Relaxed structures from a DFT study of LiTaO3 (R3c); LiNbO3-type structure, in uniaxial strain normal to (10-10)

They can include metastable forms, forms that only their symmetry keeps from distorting, and reference structures, such as a clean host or a free molecule. Many lattices were held, and may come from another functional.

The crystal (LiTaO3), relaxed in r2SCAN with its uniaxial tensile strain held at 1.2% and no other strain:
{"group": "Cc", "cell": {"a": 9.002, "b": 5.136, "c": 5.494, "beta": 123.16}, "sites": [["Li", "4a", 0.4714, 0.2493, 0.163], ["O", "4a", 0.0131, 0.1273, 0.3033], ["O", "4a", 0.2096, 0.431, 0.8034], ["O", "4a", 0.3319, 0.0536, 0.3051], ["Ta", "4a", 0.253, 0.249, 0.5122]]}

The crystal (LiTaO3), relaxed in r2SCAN with its uniaxial tensile strain held at 3% and no other strain:
{"group": "Cc", "cell": {"a": 9.162, "b": 5.136, "c": 5.525, "beta": 123.65}, "sites": [["Li", "4a", 0.4722, 0.248, 0.1644], ["O", "4a", 0.0138, 0.1309, 0.302], ["O", "4a", 0.2117, 0.4335, 0.8022], ["O", "4a", 0.3301, 0.0512, 0.307], ["Ta", "4a", 0.2512, 0.2476, 0.5114]]}

The crystal (LiTaO3), relaxed in r2SCAN with its uniaxial tensile strain held at 6% and no other strain:
{"group": "Cc", "cell": {"a": 9.429, "b": 5.136, "c": 5.563, "beta": 124.24}, "sites": [["Li", "4a", 0.4713, 0.2484, 0.163], ["O", "4a", 0.0162, 0.1346, 0.3013], ["O", "4a", 0.216, 0.4385, 0.8006], ["O", "4a", 0.3282, 0.046, 0.312], ["Ta", "4a", 0.2473, 0.2443, 0.51]]}

The crystal (LiTaO3), relaxed in r2SCAN with its uniaxial tensile strain held at 9% and no other strain:
{"group": "Cc", "cell": {"a": 9.697, "b": 5.136, "c": 5.577, "beta": 124.45}, "sites": [["Li", "4a", 0.4637, 0.255, 0.1546], ["O", "4a", 0.0201, 0.1385, 0.3032], ["O", "4a", 0.2242, 0.4439, 0.803], ["O", "4a", 0.3271, 0.0409, 0.3167], ["Ta", "4a", 0.2438, 0.2406, 0.5096]]}

The crystal (LiTaO3), relaxed in r2SCAN with its uniaxial tensile strain held at 12% and no other strain:
{"group": "Cc", "cell": {"a": 9.941, "b": 5.136, "c": 5.535, "beta": 123.61}, "sites": [["Li", "4a", 0.4441, 0.2351, 0.23], ["O", "4a", 0.0282, 0.3601, 0.2548], ["O", "4a", 0.2375, 0.0511, 0.1683], ["O", "4a", 0.3282, 0.4591, 0.8436], ["Ta", "4a", 0.241, 0.2639, 0.4742]]}

The crystal (LiTaO3), relaxed in r2SCAN with its uniaxial tensile strain held at 7.5% and no other strain:
{"group": "Cc", "cell": {"a": 9.563, "b": 5.136, "c": 5.573, "beta": 124.39}, "sites": [["Li", "4a", 0.4683, 0.2511, 0.1597], ["O", "4a", 0.0179, 0.1369, 0.3018], ["O", "4a", 0.2198, 0.4408, 0.8018], ["O", "4a", 0.3274, 0.0437, 0.3139], ["Ta", "4a", 0.2455, 0.2425, 0.5098]]}

The crystal (LiTaO3), relaxed in r2SCAN with its uniaxial tensile strain held at 10.5% and no other strain:
{"group": "Cc", "cell": {"a": 9.837, "b": 5.136, "c": 5.541, "beta": 123.96}, "sites": [["Li", "4a", 0.0496, 0.2608, 0.844], ["O", "4a", 0.1718, 0.0427, 0.6875], ["O", "4a", 0.2669, 0.4454, 0.1927], ["O", "4a", 0.4749, 0.14, 0.6974], ["Ta", "4a", 0.2578, 0.2378, 0.4913]]}

The crystal (LiTaO3), relaxed in r2SCAN with its uniaxial tensile strain held at 9.75% and no other strain:
{"group": "Cc", "cell": {"a": 9.768, "b": 5.136, "c": 5.549, "beta": 124.07}, "sites": [["Li", "4a", 0.4538, 0.2589, 0.1554], ["O", "4a", 0.0235, 0.1393, 0.3026], ["O", "4a", 0.2304, 0.4443, 0.8065], ["O", "4a", 0.3284, 0.0428, 0.3133], ["Ta", "4a", 0.243, 0.2387, 0.5092]]}

The crystal (LiTaO3), relaxed in r2SCAN with its uniaxial tensile strain held at 8.63% and no other strain:
{"group": "Cc", "cell": {"a": 9.665, "b": 5.136, "c": 5.563, "beta": 124.25}, "sites": [["Li", "4a", 0.4611, 0.2546, 0.1586], ["O", "4a", 0.0207, 0.1381, 0.3016], ["O", "4a", 0.2251, 0.4424, 0.804], ["O", "4a", 0.328, 0.0434, 0.3133], ["Ta", "4a", 0.2441, 0.2405, 0.5096]]}

The crystal (LiTaO3), relaxed in r2SCAN with its uniaxial tensile strain held at 8.06% and no other strain:
{"group": "Cc", "cell": {"a": 9.613, "b": 5.136, "c": 5.567, "beta": 124.31}, "sites": [["Li", "4a", 0.4645, 0.2522, 0.1602], ["O", "4a", 0.0194, 0.1375, 0.3012], ["O", "4a", 0.2225, 0.4416, 0.8027], ["O", "4a", 0.3278, 0.0437, 0.3133], ["Ta", "4a", 0.2448, 0.2415, 0.5096]]}

The crystal (LiTaO3), relaxed in r2SCAN with its uniaxial tensile strain held at 9.38% and no other strain:
{"group": "Cc", "cell": {"a": 9.733, "b": 5.136, "c": 5.555, "beta": 124.15}, "sites": [["Li", "4a", 0.456, 0.2577, 0.1562], ["O", "4a", 0.0225, 0.139, 0.3021], ["O", "4a", 0.2288, 0.4438, 0.8057], ["O", "4a", 0.3282, 0.0428, 0.3136], ["Ta", "4a", 0.2434, 0.2394, 0.5093]]}

The crystal (LiTaO3), relaxed in PBEsol with its uniaxial tensile strain held at 1.2% and no other strain:
{"group": "Cc", "cell": {"a": 9.014, "b": 5.143, "c": 5.491, "beta": 123.24}, "sites": [["Li", "4a", 0.472, 0.2497, 0.165], ["O", "4a", 0.0127, 0.1289, 0.3023], ["O", "4a", 0.21, 0.4314, 0.8028], ["O", "4a", 0.3309, 0.0531, 0.3039], ["Ta", "4a", 0.2535, 0.2491, 0.5131]]}

The crystal (LiTaO3), relaxed in PBEsol with its uniaxial tensile strain held at 3% and no other strain:
{"group": "Cc", "cell": {"a": 9.174, "b": 5.143, "c": 5.522, "beta": 123.73}, "sites": [["Li", "4a", 0.4728, 0.2489, 0.1665], ["O", "4a", 0.0134, 0.1322, 0.3009], ["O", "4a", 0.2121, 0.4341, 0.8013], ["O", "4a", 0.3292, 0.0509, 0.3058], ["Ta", "4a", 0.2515, 0.2475, 0.5124]]}

The crystal (LiTaO3), relaxed in PBEsol with its uniaxial tensile strain held at 6% and no other strain:
{"group": "Cc", "cell": {"a": 9.441, "b": 5.143, "c": 5.566, "beta": 124.41}, "sites": [["Li", "4a", 0.4708, 0.2493, 0.1622], ["O", "4a", 0.0154, 0.1372, 0.3005], ["O", "4a", 0.2173, 0.439, 0.801], ["O", "4a", 0.3275, 0.0453, 0.312], ["Ta", "4a", 0.2479, 0.2444, 0.5113]]}

The crystal (LiTaO3), relaxed in PBEsol with its uniaxial tensile strain held at 9% and no other strain:
{"group": "Cc", "cell": {"a": 9.709, "b": 5.143, "c": 5.586, "beta": 124.71}, "sites": [["Li", "4a", 0.466, 0.2559, 0.1527], ["O", "4a", 0.0187, 0.1409, 0.3036], ["O", "4a", 0.2241, 0.4458, 0.8016], ["O", "4a", 0.3259, 0.0389, 0.3183], ["Ta", "4a", 0.2442, 0.241, 0.5108]]}

The crystal (LiTaO3), relaxed in PBEsol with its uniaxial tensile strain held at 12% and no other strain:
{"group": "Cc", "cell": {"a": 9.92, "b": 5.143, "c": 5.539, "beta": 123.52}, "sites": [["Li", "4a", 0.4407, 0.2317, 0.2192], ["O", "4a", 0.028, 0.3581, 0.2569], ["O", "4a", 0.2398, 0.0474, 0.1758], ["O", "4a", 0.3285, 0.4606, 0.8435], ["Ta", "4a", 0.242, 0.2643, 0.4756]]}

The crystal (LiTaO3), relaxed in PBEsol with its uniaxial tensile strain held at 7.5% and no other strain:
{"group": "Cc", "cell": {"a": 9.575, "b": 5.143, "c": 5.579, "beta": 124.6}, "sites": [["Li", "4a", 0.4687, 0.2525, 0.158], ["O", "4a", 0.0169, 0.1393, 0.3017], ["O", "4a", 0.2206, 0.442, 0.8014], ["O", "4a", 0.3265, 0.0425, 0.3147], ["Ta", "4a", 0.2462, 0.2428, 0.5111]]}

The crystal (LiTaO3), relaxed in PBEsol with its uniaxial tensile strain held at 10.5% and no other strain:
{"group": "Cc", "cell": {"a": 9.848, "b": 5.143, "c": 5.553, "beta": 124.26}, "sites": [["Li", "4a", 0.0526, 0.2646, 0.8398], ["O", "4a", 0.172, 0.0416, 0.6879], ["O", "4a", 0.2644, 0.4487, 0.1949], ["O", "4a", 0.4755, 0.1429, 0.7006], ["Ta", "4a", 0.2566, 0.2376, 0.4898]]}

The crystal (LiTaO3), relaxed in PBEsol with its uniaxial tensile strain held at 9.75% and no other strain:
{"group": "Cc", "cell": {"a": 9.779, "b": 5.143, "c": 5.556, "beta": 124.29}, "sites": [["Li", "4a", 0.4512, 0.262, 0.1581], ["O", "4a", 0.0228, 0.1428, 0.3003], ["O", "4a", 0.2331, 0.4465, 0.8059], ["O", "4a", 0.3279, 0.0426, 0.3119], ["Ta", "4a", 0.244, 0.2386, 0.5108]]}

The crystal (LiTaO3), relaxed in PBEsol with its uniaxial tensile strain held at 9.38% and no other strain:
{"group": "Cc", "cell": {"a": 9.745, "b": 5.143, "c": 5.562, "beta": 124.37}, "sites": [["Li", "4a", 0.4536, 0.2604, 0.1581], ["O", "4a", 0.0219, 0.142, 0.3005], ["O", "4a", 0.2311, 0.4463, 0.8044], ["O", "4a", 0.328, 0.0421, 0.3131], ["Ta", "4a", 0.2444, 0.2393, 0.511]]}

The crystal (LiTaO3), relaxed in PBEsol with its uniaxial tensile strain held at 8.25% and no other strain:
{"group": "Cc", "cell": {"a": 9.643, "b": 5.143, "c": 5.567, "beta": 124.44}, "sites": [["Li", "4a", 0.4622, 0.2555, 0.1578], ["O", "4a", 0.0191, 0.1406, 0.3011], ["O", "4a", 0.2253, 0.4428, 0.804], ["O", "4a", 0.3272, 0.0432, 0.3131], ["Ta", "4a", 0.2452, 0.2412, 0.5109]]}

The crystal (LiTaO3), relaxed in RPBE with its uniaxial tensile strain held at 1.2% and no other strain:
{"group": "Cc", "cell": {"a": 9.198, "b": 5.247, "c": 5.594, "beta": 123.19}, "sites": [["Li", "4a", 0.4711, 0.2498, 0.1624], ["O", "4a", 0.0149, 0.1343, 0.3045], ["O", "4a", 0.2132, 0.4366, 0.8044], ["O", "4a", 0.3282, 0.0506, 0.3067], ["Ta", "4a", 0.2516, 0.2487, 0.509]]}

The crystal (LiTaO3), relaxed in RPBE with its uniaxial tensile strain held at 3% and no other strain:
{"group": "Cc", "cell": {"a": 9.361, "b": 5.247, "c": 5.611, "beta": 123.46}, "sites": [["Li", "4a", 0.4695, 0.2491, 0.1595], ["O", "4a", 0.0167, 0.1368, 0.3043], ["O", "4a", 0.2165, 0.4393, 0.8045], ["O", "4a", 0.3274, 0.047, 0.3103], ["Ta", "4a", 0.249, 0.2464, 0.5084]]}

The crystal (LiTaO3), relaxed in RPBE with its uniaxial tensile strain held at 4.5% and no other strain:
{"group": "Cc", "cell": {"a": 9.499, "b": 5.247, "c": 5.611, "beta": 123.47}, "sites": [["Li", "4a", 0.4653, 0.2517, 0.1564], ["O", "4a", 0.0191, 0.1382, 0.3046], ["O", "4a", 0.2207, 0.4419, 0.8052], ["O", "4a", 0.3273, 0.0442, 0.3125], ["Ta", "4a", 0.2466, 0.244, 0.5083]]}

The crystal (LiTaO3), relaxed in RPBE with its uniaxial tensile strain held at 9% and no other strain:
{"group": "Cc", "cell": {"a": 9.926, "b": 5.247, "c": 5.561, "beta": 122.85}, "sites": [["Li", "4a", 0.0598, 0.2685, 0.8454], ["O", "4a", 0.1711, 0.0387, 0.6867], ["O", "4a", 0.2618, 0.4523, 0.1937], ["O", "4a", 0.47, 0.1387, 0.6951], ["Ta", "4a", 0.2583, 0.2362, 0.4921]]}

The crystal (LiTaO3), relaxed in RPBE with its uniaxial tensile strain held at 7.5% and no other strain:
{"group": "Cc", "cell": {"a": 9.782, "b": 5.247, "c": 5.572, "beta": 122.96}, "sites": [["Li", "4a", 0.4473, 0.2634, 0.1529], ["O", "4a", 0.0266, 0.1398, 0.3053], ["O", "4a", 0.2337, 0.4483, 0.8077], ["O", "4a", 0.3285, 0.041, 0.3124], ["Ta", "4a", 0.243, 0.2383, 0.5087]]}

The crystal (LiTaO3), relaxed in RPBE with its uniaxial tensile strain held at 6.75% and no other strain:
{"group": "Cc", "cell": {"a": 9.71, "b": 5.247, "c": 5.58, "beta": 123.05}, "sites": [["Li", "4a", 0.451, 0.2608, 0.1525], ["O", "4a", 0.0248, 0.1397, 0.3053], ["O", "4a", 0.231, 0.4465, 0.8079], ["O", "4a", 0.3284, 0.0419, 0.3125], ["Ta", "4a", 0.2437, 0.2395, 0.5088]]}

The crystal (LiTaO3), relaxed in RPBE with its uniaxial tensile strain held at 6.38% and no other strain:
{"group": "Cc", "cell": {"a": 9.675, "b": 5.247, "c": 5.586, "beta": 123.13}, "sites": [["Li", "4a", 0.4537, 0.2591, 0.1528], ["O", "4a", 0.0238, 0.1396, 0.3052], ["O", "4a", 0.2292, 0.4457, 0.8076], ["O", "4a", 0.3282, 0.0421, 0.3127], ["Ta", "4a", 0.2441, 0.2403, 0.5087]]}

The crystal (LiTaO3), relaxed in RPBE with its uniaxial tensile strain held at 6% and no other strain:
{"group": "Cc", "cell": {"a": 9.639, "b": 5.247, "c": 5.591, "beta": 123.19}, "sites": [["Li", "4a", 0.4562, 0.2572, 0.1534], ["O", "4a", 0.0228, 0.1394, 0.3051], ["O", "4a", 0.2275, 0.4447, 0.8072], ["O", "4a", 0.328, 0.0427, 0.3125], ["Ta", "4a", 0.2445, 0.241, 0.5087]]}

The crystal (LiTaO3), relaxed in RPBE with its uniaxial tensile strain held at 5.58% and no other strain:
{"group": "Cc", "cell": {"a": 9.6, "b": 5.247, "c": 5.594, "beta": 123.24}, "sites": [["Li", "4a", 0.4588, 0.2552, 0.1542], ["O", "4a", 0.0218, 0.1391, 0.305], ["O", "4a", 0.2256, 0.4437, 0.8068], ["O", "4a", 0.3278, 0.0433, 0.3123], ["Ta", "4a", 0.2449, 0.2417, 0.5086]]}

The crystal (LiTaO3), relaxed in RPBE with its uniaxial tensile strain held at 5.25% and no other strain:
{"group": "Cc", "cell": {"a": 9.569, "b": 5.247, "c": 5.597, "beta": 123.27}, "sites": [["Li", "4a", 0.4606, 0.2542, 0.1551], ["O", "4a", 0.0211, 0.1388, 0.3049], ["O", "4a", 0.2243, 0.4431, 0.8065], ["O", "4a", 0.3277, 0.0438, 0.3121], ["Ta", "4a", 0.2453, 0.2423, 0.5085]]}
